Relaxed surfaces of Ta3Ru4O14 (P42/mnm)

Miller indices refer to the conventional cell with roughly a = 4.7 Å, c = 20.8 Å. A slab's termination, or an adsorbate's site, needn't be the most stable one. Unless it was free, the lattice is the bulk crystal's, which may come from another functional.

A (100) slab (84 O, 24 Ru and 18 Ta atoms, net moment 0.4 μB), relaxed in r2SCAN:
126
Lattice="4.7333 0 0 0 20.761 0 0 0 28.7197" pbc="T T F"
O 0.545 4.487 7.298
O 0.552 16.29 7.315
O 0.713 1.437 7.409
O 0.651 19.317 7.358
O 0.8 7.377 7.487
O 0.503 10.384 7.453
O 0.82 13.368 7.527
Ru 4.687 2.958 8.449
Ta 0.223 5.9 8.463
Ru 0.022 8.904 8.488
Ru 0.045 11.857 8.543
Ta 0.226 14.874 8.46
Ru 4.669 17.819 8.492
Ta 0.216 20.742 8.453
O 3.669 1.46 9.213
O 3.716 7.38 9.23
O 3.724 13.385 9.249
O 3.65 4.565 9.313
O 3.655 16.196 9.332
O 3.657 19.33 9.28
O 3.736 10.368 9.447
O 1.31 3.02 9.811
O 1.305 17.762 9.844
O 1.438 0.001 9.864
O 1.459 5.875 9.869
O 1.361 8.925 9.875
O 1.4 11.831 9.912
O 1.463 14.908 9.859
Ru 2.426 1.548 10.734
Ru 2.438 7.463 10.748
Ru 2.43 13.309 10.734
Ta 2.428 4.283 10.845
Ru 2.393 19.243 10.798
Ta 2.426 10.299 10.928
Ta 2.422 16.486 10.855
O 3.391 0.027 11.686
O 3.48 2.983 11.745
O 3.39 5.885 11.717
O 3.372 11.818 11.739
O 3.382 14.884 11.726
O 3.43 8.911 11.811
O 3.456 17.78 11.783
O 1.063 13.394 12.149
O 1.078 1.463 12.171
O 1.026 4.484 12.235
O 1.091 7.363 12.19
O 1.021 16.246 12.228
O 1.011 19.329 12.242
O 1.005 10.366 12.287
Ta 0.074 0.11 13.162
Ru 0.063 2.886 13.187
Ta 0.08 6.041 13.173
Ru 0.094 8.835 13.238
Ru 0.035 11.918 13.159
Ta 0.065 14.694 13.164
Ru 0.07 17.846 13.185
O 3.806 4.479 14.108
O 3.818 10.387 14.135
O 3.76 13.377 14.133
O 3.813 16.251 14.117
O 3.833 19.321 14.077
O 3.759 1.452 14.153
O 3.792 7.352 14.169
O 1.451 0.006 14.585
O 1.393 2.996 14.587
O 1.446 5.871 14.603
O 1.466 8.941 14.643
O 1.393 11.833 14.567
O 1.439 14.86 14.611
O 1.426 17.733 14.55
Ru 2.436 7.465 15.535
Ru 2.43 13.266 15.533
Ta 2.446 16.422 15.547
Ru 2.461 19.215 15.482
Ru 2.402 1.538 15.56
Ta 2.432 4.313 15.556
Ta 2.441 10.491 15.558
O 3.372 20.747 16.433
O 3.388 5.865 16.492
O 3.377 8.949 16.478
O 3.444 11.843 16.548
O 3.393 14.865 16.485
O 3.458 17.743 16.53
O 3.43 3.014 16.571
O 1.089 7.4 16.937
O 1.064 19.292 16.909
O 1.005 1.437 16.981
O 1.016 4.504 16.994
O 1.024 10.407 17.034
O 1.113 13.364 16.975
O 1.024 16.266 17.003
Ta 0.059 20.679 17.792
Ta 0.056 6.105 17.865
Ru 0.026 8.863 17.921
Ta 0.062 14.664 17.874
Ru 0.064 2.929 17.986
Ru 0.059 11.929 17.986
Ru 0.071 17.843 17.972
O 3.767 1.45 18.807
O 3.727 19.305 18.845
O 3.83 4.528 18.861
O 3.671 7.381 18.876
O 3.804 10.381 18.856
O 3.677 13.401 18.908
O 3.826 16.256 18.85
O 1.369 20.748 19.272
O 1.289 5.815 19.388
O 1.291 8.949 19.439
O 1.284 14.945 19.407
O 1.358 3.004 19.471
O 1.302 11.841 19.507
O 1.349 17.761 19.489
Ru 2.411 1.476 20.176
Ru 2.302 7.438 20.228
Ru 2.389 19.285 20.232
Ta 2.592 4.494 20.26
Ta 2.583 10.362 20.267
Ru 2.32 13.339 20.27
Ta 2.589 16.28 20.257
O 3.186 2.987 21.193
O 3.167 17.757 21.233
O 2.87 0.003 21.266
O 3.08 11.817 21.311
O 2.918 5.909 21.405
O 3.018 8.937 21.361
O 2.912 14.867 21.421

A (101) slab (84 O, 24 Ru and 18 Ta atoms), relaxed in r2SCAN:
126
Lattice="4.7333 0 0 0 21.2938 0 0 0 31.2886" pbc="T T F"
O 0.614 17.917 7.49
O 0.682 20.826 7.923
Ru 4.606 16.315 8.305
O 3.557 14.723 8.482
O 0.563 2.537 8.572
Ta 0.163 19.271 8.749
O 3.526 17.671 9.176
Ru 4.673 0.788 9.366
O 1.349 15.98 9.438
O 0.812 5.31 9.456
O 3.623 20.436 9.788
Ta 0.218 3.635 10.025
O 0.471 8.218 10.034
Ta 2.619 14.445 10.136
O 1.356 18.933 10.128
O 3.642 2.152 10.555
O 3.441 12.855 10.6
O 1.291 0.548 10.71
Ru 2.349 17.243 10.695
Ru 0.032 6.549 10.796
O 0.919 11.074 10.824
O 3.713 4.906 11.131
O 1.054 13.985 11.263
O 3.451 15.619 11.294
Ru 2.389 20.21 11.319
O 1.451 3.291 11.388
Ru 0.042 9.395 11.424
Ta 0.146 12.348 11.917
O 3.366 18.522 11.885
Ta 2.415 1.542 12.007
O 3.731 7.78 12.031
O 1.385 6.267 12.142
O 0.989 16.972 12.106
O 3.797 10.726 12.535
O 3.474 0.076 12.599
Ru 2.421 4.645 12.601
Ru 0.095 15.278 12.685
O 1.062 19.8 12.701
O 1.382 9.089 12.759
O 3.381 2.889 13.208
O 3.818 13.547 13.277
O 1.021 1.427 13.411
O 1.459 12.107 13.399
Ta 0.056 18.249 13.371
Ta 2.423 7.513 13.489
O 3.363 5.855 13.928
Ru 2.431 10.346 13.918
O 3.847 16.53 13.891
O 1.056 4.234 13.965
O 1.455 14.884 13.981
Ru 0.051 20.962 13.992
O 3.742 19.35 14.612
Ta 0.058 2.743 14.667
O 3.405 8.688 14.655
Ta 2.47 13.379 14.696
O 1.446 17.849 14.711
O 0.989 7.156 14.787
O 3.788 1.012 15.243
O 3.381 11.633 15.23
Ru 2.453 16.122 15.238
Ru 0.024 5.447 15.283
O 1.079 10.12 15.328
O 1.379 20.768 15.388
O 3.745 3.808 15.901
O 1.421 2.271 16.045
Ru 0.086 8.454 16.05
O 3.446 14.456 15.96
Ru 2.391 19.129 16.005
O 1.015 12.943 16.058
O 3.356 17.42 16.502
Ta 2.425 0.539 16.621
O 3.813 6.727 16.578
Ta 0.104 11.198 16.592
O 1.038 15.888 16.633
O 1.375 5.226 16.676
Ru 2.418 3.614 17.296
O 3.822 9.692 17.307
O 3.422 20.342 17.323
O 1.48 8.046 17.397
Ru 0.065 14.23 17.37
O 0.996 18.721 17.36
Ta 0.056 17.063 17.799
O 3.388 1.855 17.877
Ta 2.423 6.327 17.917
O 3.826 12.469 17.889
O 1.451 11.029 18.012
O 1.014 0.393 18.08
O 3.748 15.487 18.53
O 3.429 4.776 18.587
Ru 2.462 9.298 18.604
O 1.107 3.207 18.689
Ru 0.054 19.931 18.687
O 1.43 13.85 18.753
O 3.751 18.309 19.146
O 3.356 7.604 19.182
Ta 0.049 1.74 19.281
O 1.364 16.796 19.257
O 0.999 6.054 19.403
Ta 2.512 12.228 19.371
Ru 2.408 15.181 19.864
O 3.817 21.285 19.9
Ru 0.022 4.366 19.969
O 1.084 8.957 19.994
O 3.421 10.591 20.026
O 1.347 19.67 20.157
O 3.285 13.502 20.465
Ru 2.399 18.027 20.493
O 3.658 2.735 20.578
Ru 4.716 7.333 20.594
O 1.275 1.13 20.733
O 1.075 11.72 20.688
O 3.723 5.643 21.161
Ta 0.252 10.131 21.153
O 2.838 16.358 21.254
Ta 2.585 20.941 21.264
O 1.257 4.14 21.5
O 3.177 19.266 21.833
Ru 2.306 2.494 21.922
O 3.715 8.596 21.851
O 1.16 6.905 22.112
Ta 2.53 5.305 22.54
O 2.931 0.746 22.715
O 1.191 9.852 22.807
Ru 2.24 8.26 22.984
O 3.049 3.75 23.365
O 2.981 6.658 23.798

A (001) slab (56 O, 16 Ru and 12 Ta atoms), relaxed in r2SCAN:
84
Lattice="4.7333 0 0 0 9.4667 0 0 0 35.661" pbc="T T F"
O 1.139 5.775 7.361
O 3.594 8.425 7.361
Ta 2.367 7.1 7.934
O 3.302 1.404 8.881
O 1.431 3.329 8.881
Ru 0.292 4.746 8.921
Ru 4.442 9.454 8.921
O 3.478 6.069 9.039
O 1.255 8.131 9.039
Ru 2.367 2.367 10.184
O 0.89 0.974 10.365
O 3.844 3.759 10.365
O 1.005 5.704 10.507
Ru 2.367 7.1 10.454
O 3.729 8.496 10.507
Ta 0.016 0.055 11.825
Ta 4.717 4.678 11.825
O 3.288 1.439 11.879
O 1.445 3.295 11.879
O 3.332 6.13 11.969
O 1.401 8.07 11.969
O 0.94 0.98 13.331
O 3.793 3.753 13.331
O 0.98 5.678 13.317
O 3.753 8.522 13.317
Ta 2.367 2.367 13.465
Ta 2.367 7.1 13.537
O 3.346 1.371 14.801
O 1.388 3.362 14.801
O 3.377 6.103 14.838
O 1.356 8.097 14.838
Ru 4.716 0 14.921
Ru 0.017 4.734 14.921
Ru 2.367 2.367 16.295
Ru 2.367 7.1 16.309
O 0.965 0.976 16.38
O 3.768 3.757 16.38
O 0.979 5.703 16.389
O 3.754 8.497 16.389
Ta 0 0 17.83
O 3.316 1.417 17.827
O 1.418 3.316 17.827
Ta 0 4.733 17.83
O 3.316 6.15 17.834
O 1.418 8.05 17.834
O 0.979 0.97 19.272
O 3.754 3.763 19.272
O 0.965 5.709 19.281
O 3.768 8.491 19.281
Ru 2.367 2.367 19.352
Ru 2.367 7.1 19.366
Ru 0.017 0 20.74
Ru 4.716 4.733 20.74
O 3.377 1.37 20.823
O 1.356 3.363 20.823
O 3.346 6.104 20.859
O 1.388 8.096 20.859
Ta 2.367 2.367 22.124
Ta 2.367 7.1 22.196
O 0.98 0.945 22.344
O 3.753 3.788 22.344
O 0.94 5.714 22.33
O 3.793 8.486 22.33
O 3.332 1.397 23.692
O 1.401 3.337 23.692
Ta 0.016 4.788 23.836
O 3.288 6.172 23.782
O 1.445 8.028 23.782
Ta 4.717 9.412 23.836
O 1.005 0.971 25.154
Ru 2.367 2.367 25.207
O 3.729 3.762 25.154
O 0.89 5.708 25.296
O 3.844 8.492 25.296
Ru 2.367 7.1 25.477
O 3.478 1.335 26.622
O 1.255 3.398 26.622
Ru 0.292 0.013 26.74
Ru 4.442 4.72 26.74
O 3.302 6.137 26.78
O 1.431 8.063 26.78
Ta 2.367 2.367 27.727
O 1.139 1.041 28.301
O 3.595 3.692 28.301

A (103) slab (84 O, 24 Ru and 18 Ta atoms), relaxed in r2SCAN:
126
Lattice="4.7333 0 0 0 25.1527 0 0 0 26.6416" pbc="T T F"
O 3.509 5.687 7.123
O 1.905 8.618 7.118
O 3.657 10.726 7.648
O 1.849 1.067 7.673
O 0.448 13.682 7.693
O 3.412 23.309 7.696
Ta 2.479 7.068 7.864
Ta 4.664 12.08 8.404
Ta 2.401 24.679 8.448
O 3.651 3.066 8.462
Ru 4.553 4.611 8.509
O 1.639 18.831 8.538
O 3.293 15.616 8.597
O 0.975 6.333 8.695
Ru 2.266 17.143 8.696
Ru 2.538 9.68 8.997
O 3.615 20.644 8.983
O 3.56 7.998 9.1
Ru 4.472 22.223 9.079
O 1.458 11.412 9.274
O 0.889 24 9.341
Ru 2.446 2.202 9.563
Ru 4.578 14.739 9.565
O 3.475 0.431 9.7
O 1.276 3.877 9.722
O 3.593 12.95 9.675
O 0.902 16.384 9.815
O 3.712 5.436 10.126
O 3.361 18.007 10.11
Ru 2.407 19.796 10.119
O 1.171 8.923 10.298
O 1.222 21.514 10.273
Ru 0.088 7.159 10.35
O 3.419 10.502 10.718
O 3.664 23.106 10.746
O 1.079 1.287 10.767
O 1.252 13.84 10.765
Ta 2.278 12.24 11.044
Ta 0.069 24.825 11.058
O 3.354 2.828 11.265
Ta 2.302 4.457 11.314
O 3.75 15.451 11.255
O 1.007 18.885 11.267
O 1.405 6.244 11.415
Ta 0.002 17.221 11.445
Ta 0.066 9.425 11.829
O 3.356 20.44 11.821
Ta 2.267 22.009 11.816
O 3.735 7.821 11.916
O 0.957 11.254 12.003
O 1.403 23.866 12.069
Ru 4.724 1.946 12.412
Ru 2.328 14.574 12.441
O 3.688 0.209 12.517
O 0.953 3.729 12.548
O 3.374 12.821 12.48
O 1.368 16.366 12.578
O 3.339 5.165 12.914
Ru 4.721 19.535 12.899
Ru 2.376 6.939 12.983
O 3.676 17.794 12.961
O 0.944 21.38 13.121
O 1.395 8.806 13.15
O 3.761 10.213 13.484
O 3.311 22.792 13.513
O 1.309 1.225 13.673
Ru 0.009 12.08 13.651
O 0.973 13.854 13.719
Ru 2.354 24.637 13.735
O 3.734 2.653 14.056
O 3.32 15.289 14.085
O 1.322 18.81 14.117
Ru 4.694 4.446 14.192
O 1.007 6.197 14.153
Ru 2.357 17.073 14.222
O 3.323 7.765 14.632
O 3.77 20.306 14.565
O 1.368 11.197 14.718
Ta 2.433 9.593 14.805
Ta 4.634 22.163 14.818
O 0.99 23.732 14.813
Ta 2.368 1.799 15.189
O 3.77 12.774 15.219
Ta 4.669 14.561 15.318
O 3.374 0.134 15.367
O 1.383 3.568 15.379
O 0.986 16.19 15.368
Ta 4.645 6.779 15.59
Ta 2.436 19.347 15.576
O 3.618 5.179 15.868
O 1.052 8.517 15.916
O 3.445 17.732 15.868
O 1.298 21.066 15.888
O 3.537 10.096 16.336
Ru 2.454 11.86 16.284
O 3.589 22.658 16.362
O 0.994 1.012 16.524
O 1.345 13.582 16.507
Ru 0.04 24.375 16.515
O 3.269 2.635 16.82
O 3.644 15.142 16.91
O 1.108 18.588 16.934
O 1.226 6.069 16.959
Ru 2.211 4.28 17.069
Ru 0.079 16.817 17.071
O 3.256 20.172 17.294
O 3.824 7.607 17.36
O 1.193 11.021 17.534
Ru 0.17 9.339 17.637
Ru 2.105 21.95 17.555
O 1.248 23.528 17.652
Ru 4.633 1.876 17.938
O 3.341 12.687 17.939
O 0.926 3.403 18.037
O 4.005 0.188 18.096
Ru 2.188 14.408 18.124
Ta 2.297 6.939 18.23
O 1.285 15.953 18.17
Ta 0.034 19.494 18.187
Ta 0.112 11.952 18.77
O 2.814 5.337 18.94
O 1.045 20.863 18.938
O 1.29 8.293 18.986
O 4.215 17.952 18.961
O 4.272 10.402 19.516
O 1.143 13.333 19.51

A (102) slab (84 O, 24 Ru and 18 Ta atoms), relaxed in r2SCAN:
126
Lattice="4.7333 0 0 0 22.8175 0 0 0 27.6557" pbc="T T F"
O 0.568 2.41 7.182
Ru 4.631 0.601 7.495
O 0.43 14.849 7.564
O 1.615 20.109 7.596
O 3.669 21.912 7.754
O 1.852 9.808 7.865
O 3.626 11.955 8.034
Ru 2.246 18.393 8.001
O 3.276 16.879 8.131
O 0.729 5.086 8.371
O 3.452 6.92 8.443
Ta 4.638 13.419 8.555
Ta 0.134 3.38 8.742
O 1.339 0.133 8.785
O 3.488 1.876 8.934
Ta 2.419 8.423 8.884
Ru 2.418 21.223 8.945
O 0.887 17.9 9.218
Ru 4.567 16.236 9.253
O 3.332 19.485 9.274
Ru 2.507 11.169 9.537
O 1.433 12.917 9.532
O 3.575 14.494 9.667
O 0.916 7.839 9.828
Ru 4.566 6.113 9.863
O 3.521 9.53 9.936
O 1.311 2.777 10.048
O 3.602 4.402 10.005
Ta 2.361 0.962 10.244
O 1.01 20.598 10.26
O 3.377 22.212 10.522
O 1.246 15.562 10.605
Ta 4.724 18.979 10.709
O 3.743 17.221 10.825
O 1.145 10.634 10.959
O 3.394 12.253 11.096
Ta 2.259 14.029 11.134
O 1.235 5.565 11.195
O 3.654 7.163 11.345
Ru 0.043 8.907 11.316
Ru 2.356 3.873 11.446
O 0.952 0.55 11.601
O 3.339 2.041 11.697
Ru 0 21.527 11.788
O 1.363 18.351 11.959
Ru 2.317 16.565 12.136
O 3.68 19.838 12.107
O 0.931 13.217 12.244
Ta 0.04 11.388 12.374
O 1.361 8.161 12.512
O 3.353 14.841 12.456
O 1.039 3.177 12.721
Ta 2.304 6.384 12.688
O 3.696 9.822 12.729
O 3.386 4.768 12.925
Ta 0.001 1.578 13.094
O 1.32 21.061 13.123
O 3.746 22.579 13.292
O 0.954 16.071 13.518
Ru 2.345 19.347 13.45
O 3.318 17.56 13.628
Ru 4.713 14.304 13.734
O 1.36 10.984 13.785
Ru 2.347 9.12 13.919
O 3.727 12.439 13.868
O 0.951 5.863 14.026
O 3.321 7.353 14.135
Ru 4.711 4.077 14.203
O 1.379 0.845 14.361
O 3.686 2.363 14.53
Ta 2.368 21.846 14.559
O 1.019 18.656 14.728
O 1.329 13.601 14.923
O 3.405 20.246 14.932
Ta 4.67 17.04 14.965
O 3.728 15.262 15.141
O 0.987 8.582 15.197
Ta 2.407 12.035 15.278
O 3.298 10.207 15.409
O 1.314 3.586 15.546
Ru 4.683 6.859 15.517
O 3.73 5.072 15.694
Ru 2.366 1.897 15.865
O 0.972 21.382 15.956
O 3.319 0.056 16.052
Ru 4.722 19.55 16.207
Ru 2.41 14.516 16.337
O 1.287 16.26 16.308
Ta 4.626 9.394 16.519
O 3.601 17.859 16.459
O 1.028 11.17 16.557
O 3.512 12.79 16.693
O 1.377 6.203 16.828
Ta 2.358 4.444 16.945
O 3.613 7.861 17.048
O 1.01 1.211 17.132
O 3.377 2.825 17.393
Ta 4.728 22.462 17.409
O 1.235 19.021 17.648
O 3.678 20.646 17.605
O 1.155 13.894 17.716
O 3.283 15.584 17.825
Ru 2.199 17.311 17.79
O 1.209 8.929 17.986
O 3.8 10.506 18.12
Ru 0.14 12.254 18.116
O 0.966 3.938 18.38
O 3.254 5.523 18.435
Ru 2.201 7.187 18.4
Ru 0.051 2.2 18.708
O 1.121 21.547 18.719
Ta 0.053 15 18.769
O 3.706 0.473 18.868
Ta 2.501 20.043 18.911
Ta 2.271 10.005 19.098
O 1.085 16.503 19.211
O 3.096 18.337 19.282
O 0.91 6.544 19.522
O 1.26 11.469 19.619
Ru 4.613 5.03 19.652
O 4.218 13.615 19.788
O 1.302 1.512 19.899
O 3.982 3.314 20.057
O 2.797 8.575 20.089
Ru 2.264 0.005 20.158
O 2.935 21.013 20.471
